Relaxed crystal structures

FeCoBe (I4mm), relaxed in r2SCAN:
{"group": "I4mm", "cell": {"a": 2.827, "c": 7.622}, "sites": [["Be", "2a", 0, 0, 0], ["Co", "2a", 0, 0, 0.3471], ["Fe", "2a", 0, 0, 0.6713]]}

Fe2Ga (Immm), relaxed in r2SCAN:
{"group": "Immm", "cell": {"a": 2.562, "b": 7.706, "c": 3.784}, "sites": [["Ga", "2a", 0, 0, 0], ["Fe", "4g", 0, 0.3359, 0]]}

Fe2Ga (P-3m1), relaxed in r2SCAN:
{"group": "P-3m1", "cell": {"a": 4.095, "c": 2.557}, "sites": [["Fe", "2d", "1/3", "2/3", 0.3622], ["Ga", "1a", 0, 0, 0]]}

Fe2Al (P-3m1), relaxed in revTPSS:
{"group": "P-3m1", "cell": {"a": 4.026, "c": 2.539}, "sites": [["Fe", "2d", "1/3", "2/3", 0.3779], ["Al", "1a", 0, 0, 0]]}

Fe2Ga (Cmmm), relaxed in r2SCAN:
{"group": "Cmmm", "cell": {"a": 11.293, "b": 3.594, "c": 3.702}, "sites": [["Ga", "4g", 0.3388, 0, 0], ["Fe", "4h", 0.1657, 0, 0.5], ["Fe", "2c", 0.5, 0, 0.5], ["Fe", "2a", 0, 0, 0]]}

MnFeGe (I4mm), relaxed in r2SCAN:
{"group": "I4mm", "cell": {"a": 3.155, "c": 7.911}, "sites": [["Ge", "2a", 0, 0, 0], ["Fe", "2a", 0, 0, 0.3396], ["Mn", "2a", 0, 0, 0.6711]]}
